Relaxed structures from a DFT study of these cases:
- a 2-atom Ti cluster on bare wurtzite ZnO(10-10)
- a single Ti adatom on bare wurtzite ZnO(10-10)
- a 3-atom Ti cluster on bare wurtzite ZnO(10-10)

They can include metastable forms and reference structures, such as a clean host or a free molecule. Learned potentials proposed many of the starting structures, and made any amorphous part.

A slab (O64Ti3Zn64, net moment 0.4 μB), relaxed in PBEsol with the first 64 atoms held:
131
Lattice="12.9027 0 0 0 10.3924 0 0 0 27.8" pbc="T T F"
O 1.607 1.972 2
O 4.833 1.972 2
O 8.059 1.972 2
O 11.284 1.972 2
O 1.607 7.168 2
O 4.833 7.168 2
O 8.059 7.168 2
O 11.284 7.168 2
Zn 1.607 0.163 2.344
Zn 4.833 0.163 2.344
Zn 8.059 0.163 2.344
Zn 11.284 0.163 2.344
Zn 1.607 5.359 2.344
Zn 4.833 5.359 2.344
Zn 8.059 5.359 2.344
Zn 11.284 5.359 2.344
Zn 3.22 2.578 2.815
Zn 6.446 2.578 2.815
Zn 9.671 2.578 2.815
Zn 12.897 2.578 2.815
Zn 3.22 7.774 2.815
Zn 6.446 7.774 2.815
Zn 9.671 7.774 2.815
Zn 12.897 7.774 2.815
O 3.22 4.541 2.964
O 6.446 4.541 2.964
O 9.671 4.541 2.964
O 12.897 4.541 2.964
O 3.22 9.737 2.964
O 6.446 9.737 2.964
O 9.671 9.737 2.964
O 12.897 9.737 2.964
O 3.22 1.941 4.765
O 6.446 1.941 4.765
O 9.671 1.941 4.765
O 12.897 1.941 4.765
O 3.22 7.137 4.765
O 6.446 7.137 4.765
O 9.671 7.137 4.765
O 12.897 7.137 4.765
Zn 3.22 5.179 4.878
Zn 6.446 5.179 4.878
Zn 9.671 5.179 4.878
Zn 12.897 5.179 4.878
Zn 3.22 10.376 4.878
Zn 6.446 10.376 4.878
Zn 9.671 10.376 4.878
Zn 12.897 10.376 4.878
Zn 1.607 2.556 5.675
Zn 4.833 2.556 5.675
Zn 8.059 2.556 5.675
Zn 11.284 2.556 5.675
Zn 1.607 7.752 5.675
Zn 4.833 7.752 5.675
Zn 8.059 7.752 5.675
Zn 11.284 7.752 5.675
O 1.607 4.53 5.758
O 4.833 4.53 5.758
O 8.059 4.53 5.758
O 11.284 4.53 5.758
O 1.607 9.726 5.758
O 4.833 9.726 5.758
O 8.059 9.726 5.758
O 11.284 9.726 5.758
O 1.607 1.909 7.588
O 4.854 1.922 7.584
O 8.051 1.916 7.569
O 11.288 1.931 7.581
Zn 1.63 5.193 7.614
Zn 4.831 5.175 7.612
Zn 8.023 5.218 7.594
Zn 11.308 5.205 7.606
O 4.849 7.147 7.6
O 1.596 7.169 7.606
O 8.066 7.175 7.583
O 11.285 7.168 7.578
Zn 4.824 10.328 7.647
Zn 8.059 10.326 7.622
Zn 11.278 10.344 7.633
Zn 1.589 10.314 7.664
Zn 9.664 2.668 8.314
Zn 0.001 2.603 8.412
Zn 3.229 2.568 8.429
Zn 6.458 2.588 8.433
O 0.011 4.548 8.526
O 9.655 4.606 8.484
Zn 3.228 7.782 8.478
Zn 6.469 7.773 8.508
Zn 9.685 7.761 8.522
Zn 12.868 7.795 8.511
O 3.228 4.54 8.554
O 6.449 4.545 8.555
O 3.215 9.744 8.614
O 6.451 9.74 8.576
O 9.68 9.744 8.603
O 12.849 9.771 8.669
O 9.6 2.282 10.286
O 0.006 2.014 10.421
O 3.328 1.97 10.402
Zn 9.58 5.148 10.369
Zn 0.102 5.161 10.415
O 3.271 7.118 10.443
O 6.494 7.054 10.438
O 9.652 7.091 10.399
O 12.869 7.116 10.408
Zn 9.238 10.239 10.448
O 6.485 2.02 10.464
Zn 6.218 5.113 10.477
Zn 3.395 5.152 10.485
Zn 6.701 10.309 10.51
Zn 3.298 10.387 10.554
Zn 12.829 10.375 10.562
Zn 4.826 3.117 10.843
Zn 1.707 2.783 10.952
Zn 1.605 7.954 10.975
Zn 4.894 8.002 10.962
O 11.277 4.386 11.065
O 7.964 4.363 11.246
Ti 8.068 2.57 11.3
Ti 11.306 2.591 11.275
O 1.716 4.601 11.294
Zn 8.064 7.913 11.274
O 1.59 9.788 11.314
O 5.005 9.812 11.285
O 10.94 0.297 11.479
Zn 11.27 7.499 11.481
O 8.434 1.824 12.938
Ti 10.114 1.097 13.053
O 11.367 2.37 13.117
Zn 11.041 8.95 13.333
Zn 8.602 8.92 13.398

A slab (O64Ti3Zn64, net moment 0.3 μB), relaxed in rev-vdW-DF2 with the first 64 atoms held:
131
Lattice="12.9027 0 0 0 10.3924 0 0 0 27.8" pbc="T T F"
O 1.607 1.972 2
O 4.833 1.972 2
O 8.059 1.972 2
O 11.284 1.972 2
O 1.607 7.168 2
O 4.833 7.168 2
O 8.059 7.168 2
O 11.284 7.168 2
Zn 1.607 0.163 2.344
Zn 4.833 0.163 2.344
Zn 8.059 0.163 2.344
Zn 11.284 0.163 2.344
Zn 1.607 5.359 2.344
Zn 4.833 5.359 2.344
Zn 8.059 5.359 2.344
Zn 11.284 5.359 2.344
Zn 3.22 2.578 2.815
Zn 6.446 2.578 2.815
Zn 9.671 2.578 2.815
Zn 12.897 2.578 2.815
Zn 3.22 7.774 2.815
Zn 6.446 7.774 2.815
Zn 9.671 7.774 2.815
Zn 12.897 7.774 2.815
O 3.22 4.541 2.964
O 6.446 4.541 2.964
O 9.671 4.541 2.964
O 12.897 4.541 2.964
O 3.22 9.737 2.964
O 6.446 9.737 2.964
O 9.671 9.737 2.964
O 12.897 9.737 2.964
O 3.22 1.941 4.765
O 6.446 1.941 4.765
O 9.671 1.941 4.765
O 12.897 1.941 4.765
O 3.22 7.137 4.765
O 6.446 7.137 4.765
O 9.671 7.137 4.765
O 12.897 7.137 4.765
Zn 3.22 5.179 4.878
Zn 6.446 5.179 4.878
Zn 9.671 5.179 4.878
Zn 12.897 5.179 4.878
Zn 3.22 10.376 4.878
Zn 6.446 10.376 4.878
Zn 9.671 10.376 4.878
Zn 12.897 10.376 4.878
Zn 1.607 2.556 5.675
Zn 4.833 2.556 5.675
Zn 8.059 2.556 5.675
Zn 11.284 2.556 5.675
Zn 1.607 7.752 5.675
Zn 4.833 7.752 5.675
Zn 8.059 7.752 5.675
Zn 11.284 7.752 5.675
O 1.607 4.53 5.758
O 4.833 4.53 5.758
O 8.059 4.53 5.758
O 11.284 4.53 5.758
O 1.607 9.726 5.758
O 4.833 9.726 5.758
O 8.059 9.726 5.758
O 11.284 9.726 5.758
O 1.61 1.909 7.607
O 4.854 1.926 7.608
O 8.053 1.918 7.59
O 11.288 1.935 7.599
Zn 1.63 5.182 7.643
Zn 4.834 5.159 7.641
Zn 8.022 5.204 7.624
Zn 11.305 5.19 7.634
O 4.845 7.143 7.62
O 1.591 7.168 7.629
O 8.069 7.174 7.607
O 11.286 7.163 7.597
Zn 8.054 10.316 7.641
Zn 1.593 10.303 7.69
Zn 4.822 10.32 7.673
Zn 11.286 10.338 7.653
Zn 9.665 2.652 8.383
Zn 0.003 2.59 8.467
Zn 3.227 2.553 8.494
Zn 6.462 2.57 8.496
Zn 3.224 7.766 8.54
O 0.011 4.548 8.589
O 3.23 4.539 8.618
O 6.449 4.54 8.627
O 9.652 4.604 8.555
Zn 9.694 7.746 8.581
Zn 6.465 7.756 8.561
Zn 12.863 7.772 8.582
O 6.449 9.739 8.631
O 9.682 9.745 8.635
O 3.216 9.741 8.674
O 12.851 9.763 8.715
O 9.602 2.224 10.363
O 3.327 1.966 10.479
O 6.522 1.99 10.549
O 12.895 1.991 10.483
Zn 0.092 5.157 10.498
Zn 9.574 5.17 10.453
O 3.264 7.108 10.522
O 6.499 7.054 10.513
O 9.662 7.122 10.492
O 12.848 7.125 10.503
Zn 9.256 10.207 10.503
Zn 3.375 5.131 10.57
Zn 6.234 5.1 10.576
Zn 6.698 10.278 10.593
Zn 12.822 10.337 10.628
Zn 3.296 10.373 10.637
Zn 4.84 3.093 10.989
Zn 1.694 2.734 11.113
Zn 1.597 7.923 11.136
Zn 4.89 7.969 11.112
O 11.259 4.372 11.174
Zn 8.067 7.989 11.338
Ti 8.094 2.541 11.42
Ti 11.31 2.572 11.373
O 7.986 4.34 11.372
O 1.699 4.575 11.41
O 1.584 9.781 11.431
O 5 9.798 11.407
O 10.935 0.226 11.587
Zn 11.268 7.446 11.69
O 8.493 1.731 13.034
Ti 10.201 1.029 13.176
O 11.441 2.322 13.229
Zn 8.496 8.774 13.66
Zn 11.03 8.823 13.662
